Relaxed structures from a DFT study of Al on N's site in free-standing monolayer h-BN

They can include metastable forms and reference structures, such as a clean host or a free molecule. Learned potentials proposed many of the starting structures, and made any amorphous part.

A slab (AlB81N80), relaxed in r2SCAN+rVV10:
162
Lattice="22.4948 0 0 -11.2474 19.4811 0 0 0 16" pbc="T T F"
Al -0.077 1.387 6.728
B 1.423 2.258 7.952
N 2.569 1.498 8.395
N 1.333 3.636 8.38
B 2.476 0.074 8.515
N -1.179 3.453 8.527
B 0.053 4.269 8.487
B 21.237 1.955 8.642
B 3.795 2.196 8.645
B 20.048 4.233 8.638
B 2.55 4.351 8.628
N -2.465 5.696 8.615
N 0.019 5.72 8.614
B -1.228 6.446 8.628
N -10.095 18.896 8.552
B 4.986 0.022 8.745
B 22.312 0.098 8.658
N 3.797 3.635 8.687
N 17.518 5.742 8.718
B -3.718 6.444 8.659
B 1.263 6.471 8.701
B 16.266 6.477 8.742
N -3.732 7.899 8.655
N -1.239 7.898 8.67
N 16.26 7.923 8.705
B -4.983 8.638 8.677
B -2.488 8.63 8.671
B 0.004 8.635 8.73
B 15.01 8.656 8.73
N -4.994 10.089 8.682
N -2.498 10.08 8.703
N 15.002 10.104 8.716
B -6.245 10.825 8.697
B -3.747 10.812 8.701
B 13.752 10.835 8.745
N -6.257 12.276 8.7
N -3.757 12.261 8.729
N 13.742 12.285 8.736
B -7.507 13.011 8.71
B -5.007 12.994 8.72
N -5.016 14.442 8.738
N -7.522 14.464 8.701
B -8.775 15.203 8.707
B -6.267 15.176 8.717
N -6.277 16.623 8.722
N -8.796 16.662 8.661
B -7.529 17.358 8.677
B 12.441 17.409 8.676
N -7.533 18.801 8.658
N 5.022 1.461 8.785
N 18.774 3.564 8.799
B 5.033 4.349 8.805
B 17.52 4.301 8.81
N 2.527 5.783 8.75
N 5.024 5.789 8.845
N 15.014 5.763 8.807
B 3.771 6.505 8.822
B 13.764 6.492 8.811
N 1.255 7.918 8.753
N 11.262 7.945 8.835
N 13.76 7.938 8.773
B 2.502 8.649 8.826
B 12.511 8.666 8.797
N -0.002 10.083 8.777
N 12.505 10.113 8.786
B -1.252 10.808 8.76
B 11.255 10.838 8.832
N -1.258 12.254 8.806
N 11.249 12.285 8.841
B -2.508 12.982 8.784
B 12.494 13.013 8.78
N -2.513 14.428 8.822
N 12.482 14.464 8.764
B -3.764 15.157 8.792
N -3.767 16.602 8.82
N 11.224 16.642 8.838
B -5.017 17.331 8.779
N -5.013 18.773 8.803
B 7.491 0.007 8.87
N 7.51 1.45 8.893
B 6.268 2.178 8.853
B 8.759 2.171 8.921
N 6.276 3.621 8.863
N 8.766 3.615 8.912
N 11.261 3.61 8.929
N 13.76 3.605 8.939
N 16.263 3.594 8.918
B 7.521 4.341 8.889
B 10.014 4.336 8.907
B 12.511 4.33 8.907
B 15.013 4.321 8.887
N 7.519 5.785 8.884
N 10.016 5.78 8.881
N 12.513 5.774 8.856
B 6.27 6.508 8.876
B 8.767 6.505 8.881
B 11.264 6.5 8.856
N 3.761 7.944 8.854
N 6.264 7.95 8.893
N 8.764 7.949 8.881
B 5.009 8.665 8.893
B 7.512 8.67 8.901
B 10.012 8.67 8.861
N 2.497 10.093 8.871
N 5.003 10.106 8.931
N 7.507 10.112 8.93
N 10.008 10.115 8.871
B 1.244 10.81 8.85
B 3.746 10.818 8.931
B 8.756 10.835 8.921
N 1.24 12.255 8.905
B -0.01 12.977 8.881
B 9.999 13.006 8.921
N -0.014 14.422 8.93
B -1.263 15.148 8.894
B 11.236 15.187 8.853
N -1.264 16.592 8.928
B -2.513 17.318 8.886
N -2.508 18.762 8.909
B 9.991 0 8.957
N 10.003 1.444 8.953
N 12.498 1.441 9.014
B 18.743 2.139 9.007
B 11.253 2.166 8.966
B 13.749 2.162 9.012
B 16.246 2.155 9.045
B 6.253 10.827 8.96
N 3.742 12.26 8.991
N 6.247 12.268 9.019
N 8.752 12.279 8.963
B 2.489 12.978 8.981
B 4.991 12.981 9.046
B 7.497 12.991 9.03
N 2.485 14.421 9.042
N 9.995 14.452 8.957
B 1.235 15.143 9.009
N 1.234 16.587 9.047
B -0.014 17.312 8.996
B 9.975 17.329 9.035
N -0.01 18.756 9.006
B 1.24 19.478 9.047
N 14.994 1.438 9.081
N 17.491 1.431 9.128
N 19.979 1.4 9.054
N 4.986 14.422 9.12
N 7.492 14.431 9.104
B 3.734 15.142 9.115
B 8.74 15.157 9.076
B 2.483 17.309 9.115
N 2.486 18.753 9.114
N 9.952 18.77 9.069
B 3.734 19.475 9.146
B 6.235 15.142 9.16
N 3.731 16.585 9.166
N 6.229 16.582 9.234
N 8.735 16.598 9.155
B 4.979 17.306 9.22
B 7.476 17.301 9.236
N 4.977 18.75 9.224
B 6.223 19.471 9.224
B 8.694 19.452 9.168
N 7.462 18.74 9.272

A slab (AlB81N80, charge +1, net moment 1 μB), relaxed in r2SCAN+rVV10:
162
Lattice="22.4948 0 0 -11.2474 19.4811 0 0 0 16" pbc="T T F"
Al -0.024 1.428 6.809
B 1.433 2.27 8.274
N 2.549 1.472 8.603
N 1.3 3.636 8.603
B 2.499 0.041 8.75
B 0.035 4.308 8.75
B 3.803 2.194 8.788
N -1.189 3.497 8.818
N 3.785 3.628 8.82
B 2.552 4.361 8.788
N -10.063 18.867 8.819
B 5.001 0.015 8.901
B 22.386 0.048 8.905
N 5.018 1.457 8.905
B 21.233 2.046 8.904
B 5.033 4.349 8.947
B 20.021 4.274 8.9
N -2.474 5.719 8.9
N 0.014 5.738 8.854
N 2.521 5.782 8.907
B -3.733 6.465 8.943
B -1.237 6.469 8.898
B 1.264 6.488 8.903
N -3.737 7.91 8.949
N -1.243 7.909 8.935
B -2.494 8.641 8.949
B -8.764 15.18 8.946
B -6.26 15.165 8.95
N -8.781 16.644 8.902
N -6.269 16.615 8.935
B -7.514 17.339 8.899
B 12.463 17.366 8.903
N -7.52 18.789 8.854
B 7.498 0.006 9.016
N 7.507 1.449 9.032
B 6.272 2.178 8.984
N 6.269 3.618 9.002
N 18.765 3.58 8.985
B 17.503 4.317 9.014
N 5.018 5.784 9.004
N 17.511 5.754 8.981
B 3.773 6.507 8.987
B 16.256 6.487 9.009
N 1.254 7.923 8.963
N 3.759 7.941 9.037
N 16.255 7.929 8.994
B -4.99 8.646 8.97
B 0.003 8.646 8.965
B 2.505 8.655 9.02
B 15.004 8.658 9.015
N -4.996 10.092 8.969
N -2.499 10.085 8.968
N -0.002 10.087 9.002
N 15 10.103 9.001
B -6.247 10.824 8.979
B -3.749 10.816 8.97
B -1.252 10.813 8.995
B 1.247 10.815 9.045
B 13.751 10.829 9.017
N -6.255 12.272 8.97
N -3.756 12.262 8.978
N -1.257 12.257 9.019
N 13.744 12.278 8.997
B -7.504 13.001 8.972
B -5.005 12.991 8.971
B -2.506 12.983 9.004
B 12.496 12.999 9.014
N -5.012 14.438 8.968
N -2.511 14.429 9.018
N -7.515 14.454 8.951
N 12.489 14.452 8.986
B -3.759 15.155 8.995
B 11.241 15.164 9.019
N -3.763 16.601 9
N 11.233 16.625 8.989
B -5.008 17.325 8.964
B -2.508 17.318 9.041
N -5.008 18.77 8.96
B 9.994 0.001 9.09
B 12.488 -0.002 9.136
N 10.001 1.445 9.098
N 12.497 1.442 9.133
N 14.993 1.439 9.147
N 17.489 1.432 9.13
N 19.982 1.408 9.061
B 8.759 2.171 9.075
B 11.251 2.167 9.117
B 13.744 2.164 9.133
B 16.237 2.16 9.119
B 18.726 2.15 9.064
N 8.761 3.614 9.087
N 11.256 3.61 9.116
N 13.754 3.607 9.113
N 16.256 3.6 9.073
B 7.519 4.34 9.06
B 10.011 4.336 9.106
B 12.505 4.332 9.111
B 15.002 4.327 9.081
N 7.514 5.781 9.081
N 10.01 5.778 9.11
N 12.508 5.775 9.099
N 15.008 5.768 9.052
B 6.269 6.506 9.063
B 8.764 6.503 9.104
B 11.259 6.5 9.104
B 13.756 6.495 9.069
N 6.26 7.945 9.093
N 8.76 7.945 9.113
N 11.258 7.943 9.097
N 13.756 7.938 9.051
B 5.01 8.664 9.082
B 7.511 8.666 9.113
B 10.009 8.665 9.108
B 12.506 8.663 9.069
N 2.499 10.094 9.058
N 5.002 10.103 9.108
N 7.505 10.107 9.126
N 10.006 10.109 9.105
N 12.503 10.109 9.053
B 3.749 10.819 9.098
B 6.253 10.824 9.128
B 8.755 10.828 9.12
B 11.254 10.83 9.074
N 1.243 12.257 9.074
N 3.744 12.26 9.122
N 6.248 12.266 9.144
N 8.751 12.273 9.122
N 11.25 12.277 9.059
B -0.008 12.98 9.058
B 2.492 12.98 9.111
B 4.993 12.98 9.145
B 7.497 12.985 9.142
B 9.999 12.993 9.089
N -0.01 14.424 9.08
N 2.489 14.423 9.132
N 9.996 14.443 9.08
B -1.26 15.149 9.057
B 1.239 15.145 9.115
B 8.739 15.146 9.126
N -1.261 16.593 9.071
N 1.239 16.59 9.129
N 8.735 16.594 9.135
B -0.01 17.314 9.106
B 9.976 17.307 9.068
N -2.506 18.762 9.053
N -0.007 18.758 9.114
N 9.961 18.766 9.063
B 8.693 19.449 9.116
N 4.99 14.423 9.165
N 7.493 14.429 9.155
B 3.737 15.143 9.159
B 6.237 15.14 9.174
N 3.737 16.588 9.175
N 6.234 16.585 9.191
B 2.486 17.311 9.156
B 4.981 17.306 9.189
B 7.475 17.296 9.174
N 7.469 18.743 9.174
N 2.489 18.755 9.158
N 4.982 18.752 9.187
B 3.733 19.477 9.168
B 6.219 19.471 9.171

A slab (AlB81N80, charge +1, net moment 1 μB), relaxed in HSE06:
162
Lattice="22.4557 0 0 -11.2278 19.4472 0 0 0 16" pbc="T T F"
Al 0.006 1.441 6.789
B 1.431 2.267 8.325
N 2.544 1.469 8.647
N 1.297 3.63 8.649
B 2.49 0.04 8.794
B 3.795 2.189 8.832
B 0.032 4.298 8.796
B 2.546 4.353 8.838
B 4.99 0.015 8.938
N 5.009 1.454 8.944
B 21.203 2.036 8.948
N -1.186 3.485 8.859
N 3.777 3.621 8.868
B 19.989 4.263 8.941
N -2.469 5.706 8.943
N 0.014 5.726 8.903
B -1.236 6.456 8.945
N -8.768 16.617 8.946
B -7.503 17.31 8.94
B 12.439 17.341 8.947
N -10.05 18.839 8.861
N -7.51 18.757 8.895
B 7.484 0.006 9.036
B 22.345 0.059 8.95
B 6.261 2.174 9.016
N 6.258 3.612 9.037
N 18.733 3.573 9.021
B 5.024 4.341 8.99
B 17.474 4.309 9.049
N 17.481 5.743 9.022
N 2.516 5.771 8.957
N 5.009 5.774 9.048
B -3.725 6.452 8.986
B 1.26 6.475 8.953
B 3.765 6.496 9.034
B 16.228 6.475 9.049
N -3.731 7.895 8.992
N -1.241 7.894 8.982
N 1.252 7.908 9.011
N 16.227 7.914 9.038
B -4.981 8.631 9.014
B -2.49 8.625 8.993
B 0.002 8.63 9.01
N -4.988 10.074 9.013
N -2.495 10.067 9.009
N -0.002 10.068 9.039
N 14.974 10.086 9.048
B -6.236 10.805 9.025
B -3.743 10.797 9.011
B -1.251 10.793 9.03
N -3.75 12.24 9.014
N -1.255 12.235 9.045
N -6.245 12.251 9.014
N 13.72 12.257 9.048
B -7.492 12.979 9.019
B -4.997 12.968 9.009
B -2.502 12.96 9.032
N -7.503 14.43 8.996
N -5.005 14.413 9.004
N -2.507 14.404 9.038
N 12.467 14.428 9.037
B -6.25 15.139 8.99
B -3.753 15.128 9.02
B -8.75 15.156 8.993
N -6.26 16.586 8.973
N -3.757 16.572 9.021
N 11.214 16.598 9.035
B -5.001 17.295 8.993
N -5.001 18.738 8.989
B 9.976 0.001 9.098
B 12.467 -0.002 9.144
N 7.494 1.447 9.054
N 9.984 1.442 9.111
N 12.475 1.44 9.143
N 19.949 1.406 9.088
B 18.696 2.146 9.093
B 8.744 2.167 9.094
B 11.231 2.163 9.131
B 13.72 2.16 9.145
B 16.209 2.156 9.138
N 8.746 3.607 9.112
N 11.237 3.604 9.136
N 13.731 3.6 9.131
N 16.228 3.593 9.1
B 7.506 4.333 9.092
B 9.993 4.328 9.132
B 12.483 4.325 9.133
B 14.977 4.319 9.107
N 7.501 5.771 9.117
N 9.993 5.768 9.141
N 12.487 5.765 9.127
N 14.982 5.758 9.086
B 6.258 6.495 9.104
B 8.749 6.491 9.141
B 11.24 6.488 9.137
B 13.733 6.484 9.103
N 3.752 7.927 9.082
N 6.249 7.931 9.135
N 11.239 7.929 9.135
N 13.733 7.925 9.091
B 2.5 8.639 9.063
B 5.001 8.649 9.125
B 12.485 8.649 9.111
B 14.978 8.643 9.06
B 9.992 8.651 9.149
N 2.494 10.076 9.095
N 4.993 10.085 9.148
N 9.988 10.092 9.149
N 12.482 10.091 9.1
B 1.244 10.795 9.077
B 3.742 10.8 9.134
B 11.234 10.812 9.122
B 13.727 10.811 9.067
N 1.24 12.235 9.097
N 11.23 12.257 9.109
B -0.008 12.957 9.077
B 2.487 12.957 9.134
B 9.982 12.971 9.136
B 12.474 12.977 9.066
N -0.011 14.399 9.09
N 2.485 14.398 9.149
N 9.979 14.419 9.127
B -1.258 15.122 9.068
B 1.236 15.119 9.126
B 11.221 15.139 9.068
N -1.259 16.564 9.077
N 1.236 16.561 9.136
B -2.504 17.288 9.053
B -0.011 17.283 9.111
B 9.958 17.279 9.106
N -2.502 18.73 9.063
N -0.008 18.725 9.12
N 9.945 18.735 9.094
B 8.677 19.416 9.142
N 14.967 1.436 9.158
N 17.459 1.429 9.151
N 8.744 7.931 9.154
B 7.497 8.651 9.156
N 7.492 10.09 9.169
B 6.241 10.805 9.169
B 8.739 10.809 9.163
N 3.737 12.238 9.153
N 6.237 12.245 9.182
N 8.736 12.252 9.165
B 4.984 12.958 9.178
B 7.483 12.962 9.181
N 4.981 14.398 9.192
N 7.48 14.405 9.189
B 3.73 15.117 9.179
B 6.225 15.114 9.201
B 8.724 15.121 9.165
N 3.73 16.559 9.188
N 6.222 16.556 9.211
N 8.72 16.567 9.169
B 2.481 17.28 9.165
B 4.972 17.276 9.203
B 7.461 17.267 9.199
N 2.484 18.722 9.166
N 4.973 18.719 9.198
N 7.456 18.71 9.196
B 3.726 19.443 9.177
B 6.208 19.437 9.188

A slab (AlB81N80), relaxed in HSE06:
162
Lattice="22.4557 0 0 -11.2278 19.4472 0 0 0 16" pbc="T T F"
Al -0.059 1.429 6.744
B 1.428 2.272 8.012
N 2.568 1.503 8.445
B 2.47 0.079 8.542
N 1.335 3.637 8.47
N -1.174 3.446 8.609
B 0.054 4.263 8.585
N -10.08 18.87 8.571
B 22.272 0.107 8.685
B 21.208 1.95 8.704
B 3.789 2.195 8.719
B -2.44 4.225 8.735
B 2.547 4.345 8.743
N -2.46 5.685 8.73
N 0.019 5.71 8.735
N -6.247 12.254 8.749
B -7.496 12.989 8.746
N -7.51 14.439 8.714
B -6.258 15.15 8.724
B -8.761 15.178 8.715
N -8.782 16.635 8.664
N -6.267 16.594 8.723
B -7.516 17.33 8.682
B -10.037 17.383 8.681
N -7.521 18.771 8.674
B 4.977 0.023 8.777
N 5.013 1.458 8.848
N 3.791 3.629 8.798
N 17.487 5.733 8.844
B -3.711 6.432 8.781
B -1.226 6.434 8.751
B 1.26 6.459 8.838
N -3.726 7.884 8.776
N -1.238 7.883 8.796
N 16.232 7.909 8.832
B -4.974 8.622 8.792
B -2.484 8.613 8.787
N -4.987 10.071 8.774
N -2.495 10.061 8.801
N 14.975 10.086 8.812
B -6.235 10.806 8.775
B -3.741 10.793 8.782
B -1.251 10.788 8.849
B 13.728 10.816 8.829
N -3.751 12.239 8.781
N 13.718 12.262 8.788
B -4.999 12.971 8.756
B -2.504 12.959 8.827
B 12.471 12.99 8.82
N -5.009 14.417 8.751
N -2.51 14.403 8.842
N 12.46 14.438 8.779
B -3.758 15.131 8.803
N -3.761 16.573 8.826
N 11.205 16.612 8.833
B -5.009 17.301 8.788
N -5.005 18.74 8.827
B 7.477 0.006 8.914
B 6.257 2.173 8.944
N 18.742 3.558 8.888
B 5.024 4.34 8.942
B 17.491 4.294 8.918
N 2.521 5.772 8.894
N 14.988 5.754 8.949
B 16.238 6.466 8.875
N 1.251 7.902 8.896
N 13.736 7.924 8.914
B 0.003 8.619 8.858
B 14.984 8.641 8.852
B 12.489 8.651 8.934
N -0.004 10.064 8.887
N 12.483 10.094 8.893
B 11.235 10.818 8.927
N -1.257 12.232 8.867
N 11.229 12.263 8.898
B -0.011 12.954 8.932
B -1.262 15.121 8.912
B 11.216 15.16 8.858
N -1.263 16.563 8.941
B -2.51 17.288 8.901
N -2.505 18.728 8.943
B 9.973 -0.001 9.008
N 7.496 1.446 8.971
N 9.985 1.441 9.038
B 8.742 2.165 9.023
N 6.264 3.613 8.991
N 16.235 3.588 9.022
B 7.507 4.332 9.041
B 14.987 4.314 9.013
N 5.014 5.777 9.011
N 12.492 5.764 9.016
B 3.763 6.491 8.983
B 11.245 6.489 9.024
B 13.74 6.482 8.961
N 3.752 7.928 9.019
N 11.243 7.931 8.993
B 2.496 8.632 8.973
B 9.995 8.654 9.014
N 2.491 10.073 8.996
N 9.991 10.096 8.991
B 1.241 10.79 8.953
B 3.738 10.797 9.043
B 8.741 10.815 9.026
N 1.237 12.232 8.976
N 8.737 12.256 9.026
B 2.483 12.954 9.037
B 9.981 12.982 8.963
N -0.015 14.397 8.957
N 9.977 14.426 8.966
B 1.232 15.116 9.029
B -0.015 17.281 9.014
B 9.956 17.296 9.019
N -0.01 18.723 9.042
N 12.476 1.437 9.095
N 14.967 1.433 9.145
N 19.944 1.394 9.079
B 16.217 2.15 9.115
B 18.71 2.133 9.058
B 11.232 2.161 9.068
B 13.724 2.157 9.103
N 8.75 3.607 9.052
N 11.241 3.603 9.066
N 13.736 3.598 9.062
B 9.996 4.327 9.061
B 12.489 4.323 9.05
N 7.505 5.773 9.062
N 9.998 5.769 9.056
B 6.258 6.495 9.053
B 8.751 6.492 9.06
N 6.252 7.934 9.07
N 8.748 7.934 9.053
B 4.999 8.648 9.054
B 7.499 8.653 9.063
N 4.993 10.086 9.064
N 7.494 10.093 9.06
B 6.241 10.806 9.072
N 3.734 12.237 9.064
N 6.236 12.245 9.088
B 4.981 12.957 9.098
B 7.483 12.967 9.076
N 2.48 14.395 9.068
N 4.976 14.396 9.136
N 7.478 14.405 9.113
B 3.727 15.114 9.127
B 8.724 15.129 9.072
N 1.231 16.558 9.059
N 8.718 16.567 9.132
B 2.478 17.277 9.126
N 2.48 18.719 9.141
N 9.933 18.734 9.057
B 1.237 19.443 9.094
N 17.46 1.426 9.169
B 6.224 15.114 9.16
N 3.724 16.555 9.165
N 6.217 16.551 9.217
B 4.97 17.273 9.213
B 7.461 17.267 9.214
N 4.968 18.715 9.23
B 3.726 19.439 9.177
B 6.211 19.434 9.232
B 8.677 19.413 9.161
N 7.447 18.703 9.256

A slab (AlB81N80, charge +2), relaxed in HSE06:
162
Lattice="22.4557 0 0 -11.2278 19.4472 0 0 0 16" pbc="T T F"
Al -0.004 7.535 6.774
N -1.239 7.876 8.992
N 1.24 7.876 8.982
B 2.519 8.616 9.046
N 1.222 3.526 9.149
B 0.001 4.269 9.117
N -2.485 5.707 9.131
N 0.001 5.713 9.05
N 2.487 5.707 9.117
N 4.984 5.72 9.147
B -1.26 6.424 9.093
B 1.262 6.424 9.085
B 3.751 6.439 9.114
B 18.706 6.439 9.134
N -3.738 7.879 9.099
N 3.74 7.879 9.077
N 6.237 7.884 9.138
B -2.517 8.616 9.063
B 0.001 8.628 9.112
B 5.001 8.608 9.11
B 17.457 8.608 9.135
N -4.99 10.045 9.138
N -2.495 10.043 9.092
N 0.001 10.045 9.114
N 2.497 10.043 9.075
N 4.992 10.045 9.113
B -3.754 10.773 9.129
B -1.257 10.779 9.119
B 1.259 10.779 9.111
B 3.756 10.774 9.108
B 6.246 10.77 9.142
N -1.248 12.206 9.14
N 1.251 12.206 9.132
N 3.747 12.207 9.133
B 2.503 12.934 9.144
N 2.442 1.4 9.209
N 4.967 1.406 9.216
N 7.474 1.406 9.218
N 9.978 1.405 9.219
N 12.48 1.405 9.221
N 14.983 1.406 9.223
N 17.491 1.405 9.221
N 20.015 1.4 9.212
B 1.227 2.106 9.187
B 3.731 2.122 9.203
B 6.232 2.124 9.211
B 8.731 2.125 9.215
B 11.229 2.125 9.219
B 13.727 2.125 9.221
B 16.226 2.124 9.22
B 18.727 2.122 9.211
B 21.23 2.106 9.19
N -1.22 3.526 9.154
N 3.728 3.556 9.179
N 6.228 3.564 9.196
N 8.729 3.565 9.206
N 11.229 3.565 9.213
N 13.729 3.565 9.215
N 16.23 3.564 9.21
N 18.73 3.556 9.192
B 2.496 4.262 9.152
B 4.993 4.282 9.176
B 7.487 4.285 9.194
B 9.981 4.285 9.206
B 12.476 4.285 9.211
B 14.971 4.285 9.208
B 17.465 4.282 9.193
B 19.962 4.262 9.163
N 7.482 5.724 9.177
N 9.98 5.725 9.196
N 12.478 5.725 9.203
N 14.976 5.724 9.195
N 17.474 5.72 9.168
B 6.244 6.445 9.154
B 8.736 6.446 9.182
B 11.229 6.446 9.197
B 13.722 6.446 9.196
B 16.214 6.445 9.175
N 8.733 7.885 9.174
N 11.229 7.886 9.192
N 13.725 7.885 9.189
N 16.221 7.884 9.162
B 7.491 8.607 9.156
B 9.983 8.607 9.184
B 12.475 8.607 9.192
B 14.967 8.607 9.177
N 7.487 10.047 9.156
N 9.982 10.047 9.184
N 12.476 10.047 9.192
N 14.971 10.047 9.177
B 8.737 10.768 9.175
B 11.229 10.767 9.193
B 13.72 10.768 9.19
B 16.211 10.77 9.166
N -6.24 12.209 9.179
N -3.745 12.207 9.153
N 6.243 12.209 9.157
N 8.736 12.21 9.184
N 11.229 12.21 9.2
N 13.722 12.21 9.198
B -4.997 12.931 9.176
B -2.501 12.934 9.157
B 0.001 12.934 9.151
B 4.999 12.931 9.156
B 7.492 12.93 9.179
B 9.983 12.927 9.198
B 12.475 12.927 9.205
B 14.966 12.93 9.196
N -7.491 14.374 9.209
N -4.995 14.371 9.193
N -2.498 14.369 9.178
N 0.001 14.368 9.171
N 2.5 14.369 9.166
N 4.997 14.371 9.176
N 7.493 14.374 9.193
N 9.984 14.373 9.208
N 12.474 14.373 9.214
B -6.242 15.09 9.208
B -3.747 15.092 9.194
B -1.249 15.092 9.184
B 1.251 15.092 9.178
B 3.749 15.092 9.181
B 6.244 15.09 9.193
B 8.739 15.089 9.207
B 11.229 15.084 9.216
B 13.719 15.09 9.217
N -8.743 16.542 9.224
N -6.246 16.534 9.219
N -3.748 16.532 9.208
N -1.249 16.531 9.199
N 1.251 16.531 9.196
N 3.75 16.532 9.199
N 6.248 16.534 9.208
N 8.745 16.542 9.216
N 11.229 16.54 9.221
B -7.488 17.246 9.225
B 7.49 17.246 9.217
B 9.989 17.247 9.22
B 12.469 17.247 9.223
B -4.993 17.251 9.218
B -2.497 17.252 9.209
B 0.001 17.252 9.204
B 2.499 17.252 9.205
B 4.995 17.251 9.21
N -9.997 18.724 9.22
N -7.498 18.696 9.226
N -5 18.694 9.223
N -2.5 18.693 9.217
N 0.001 18.692 9.215
N 2.502 18.693 9.216
N 5.002 18.694 9.221
N 7.5 18.696 9.223
N 9.999 18.724 9.217
B -8.727 19.402 9.221
B -6.239 19.411 9.224
B -3.744 19.412 9.221
B -1.248 19.412 9.218
B 1.25 19.412 9.218
B 3.747 19.412 9.221
B 6.241 19.411 9.223
B 8.73 19.402 9.22
B 11.229 19.397 9.213

A slab (AlB81N80, charge -1, net moment 1 μB), relaxed in r2SCAN+rVV10:
162
Lattice="22.4948 0 0 -11.2474 19.4811 0 0 0 16" pbc="T T F"
B 9.998 -0.002 6.718
B 12.498 -0.002 6.719
N 9.999 1.442 6.716
N 12.496 1.442 6.719
B 11.248 2.165 6.716
N 11.248 3.609 6.723
B 9.997 4.331 6.744
B 12.498 4.331 6.747
N 0 14.424 6.748
B -1.249 15.147 6.747
B 1.25 15.147 6.742
N -1.249 16.591 6.729
N 1.25 16.591 6.726
B -2.499 17.314 6.749
B 0 17.313 6.718
B 2.5 17.314 6.746
N -2.497 18.757 6.74
N 0 18.757 6.707
N 2.498 18.757 6.74
B 7.498 -0.001 6.784
B 14.997 0 6.788
N 7.505 1.442 6.785
N 14.99 1.442 6.793
B 8.749 2.164 6.751
B 13.746 2.165 6.757
N 8.75 3.609 6.761
N 13.745 3.609 6.768
B 7.496 4.329 6.819
B 14.998 4.329 6.83
N 7.499 5.774 6.826
N 9.998 5.776 6.758
N 12.497 5.776 6.76
N 14.995 5.774 6.836
B 8.746 6.496 6.793
B 11.247 6.498 6.763
B 13.749 6.496 6.799
N 8.748 7.941 6.802
N 11.248 7.942 6.782
N 13.747 7.941 6.808
B 7.496 8.661 6.827
B 9.997 8.665 6.8
B 12.498 8.665 6.803
B 14.999 8.661 6.836
N 4.998 10.099 6.839
N 7.498 10.106 6.829
N 9.998 10.109 6.826
N 12.497 10.109 6.829
N 14.997 10.106 6.84
B -6.246 10.825 6.847
B -3.746 10.817 6.848
B -1.248 10.812 6.848
B 1.248 10.812 6.84
B 3.746 10.816 6.831
B 6.247 10.825 6.832
B 8.748 10.831 6.84
B 11.248 10.834 6.848
B 13.747 10.831 6.848
N -6.249 12.269 6.848
N -3.748 12.262 6.819
N -1.249 12.258 6.801
N 1.249 12.258 6.793
N 3.749 12.262 6.8
N 6.249 12.269 6.83
B -4.998 12.988 6.83
B -2.498 12.982 6.796
B 0 12.98 6.779
B 2.499 12.982 6.783
B 4.998 12.988 6.811
N -4.998 14.431 6.826
N -2.498 14.426 6.771
N 2.499 14.426 6.759
N 4.999 14.431 6.808
B -3.749 15.151 6.793
B 3.75 15.151 6.78
N -3.747 16.593 6.785
N 3.748 16.593 6.776
B -4.999 17.318 6.837
B 5 17.318 6.83
N -4.994 18.758 6.84
N 4.995 18.759 6.839
B 5.001 0.002 6.939
B 17.495 0.003 6.941
N 5.016 1.442 6.938
N 17.479 1.443 6.947
B 6.253 2.164 6.862
B 16.242 2.164 6.873
N 6.254 3.608 6.878
N 16.24 3.608 6.892
N 5.001 5.771 6.938
B 6.245 6.491 6.871
B 16.25 6.492 6.885
N -3.747 7.93 6.93
N 3.747 7.929 6.913
N 6.248 7.938 6.853
N 16.247 7.938 6.867
B -2.494 8.644 6.926
B 0 8.641 6.941
B 2.494 8.643 6.913
B -4.994 8.653 6.885
B 4.994 8.653 6.869
N -4.997 10.099 6.857
N -2.497 10.092 6.87
N 0 10.09 6.872
N 2.498 10.092 6.856
N 8.749 12.275 6.87
N 11.248 12.276 6.893
N 13.746 12.275 6.88
B -7.499 12.997 6.877
B 7.499 12.997 6.862
B 9.999 13.003 6.91
B 12.497 13.003 6.916
N -7.499 14.439 6.904
N 7.5 14.439 6.889
B -6.249 15.158 6.872
B 6.25 15.159 6.857
N -6.247 16.598 6.889
N 6.248 16.599 6.878
B 4.997 4.324 6.976
B 17.498 4.325 6.99
N 17.493 5.772 6.954
B -3.742 6.481 6.984
B 3.742 6.48 6.969
N -1.247 7.921 6.976
N 1.247 7.92 6.968
N 9.999 14.444 6.968
N 12.497 14.444 6.974
B -8.75 15.171 6.968
B 8.751 15.171 6.959
B 11.248 15.177 7.022
N -8.748 16.61 7.027
N 8.75 16.61 7.02
B -7.498 17.328 6.984
B 7.499 17.329 6.978
N -7.491 18.764 7.037
N 7.492 18.765 7.036
B 3.769 2.16 7.123
B 18.726 2.161 7.13
N 3.765 3.608 7.114
N 18.73 3.609 7.125
N -2.499 5.76 7.07
N 2.499 5.759 7.058
B -1.243 6.467 7.072
B 1.244 6.467 7.065
N 11.248 16.614 7.12
B -9.997 17.35 7.146
B 9.999 17.35 7.144
B 2.492 4.308 7.192
B 20.003 4.309 7.2
N 0 5.742 7.156
B 2.515 0.016 7.256
B 19.981 0.016 7.256
N -9.992 18.781 7.311
N 9.993 18.781 7.311
N 2.563 1.445 7.364
N 19.933 1.445 7.367
N -1.272 3.593 7.44
N 1.272 3.592 7.439
B 0 4.285 7.372
B 0.001 0.004 7.634
B 1.407 2.173 7.894
B 21.089 2.175 7.895
Al 0.001 1.503 9.293
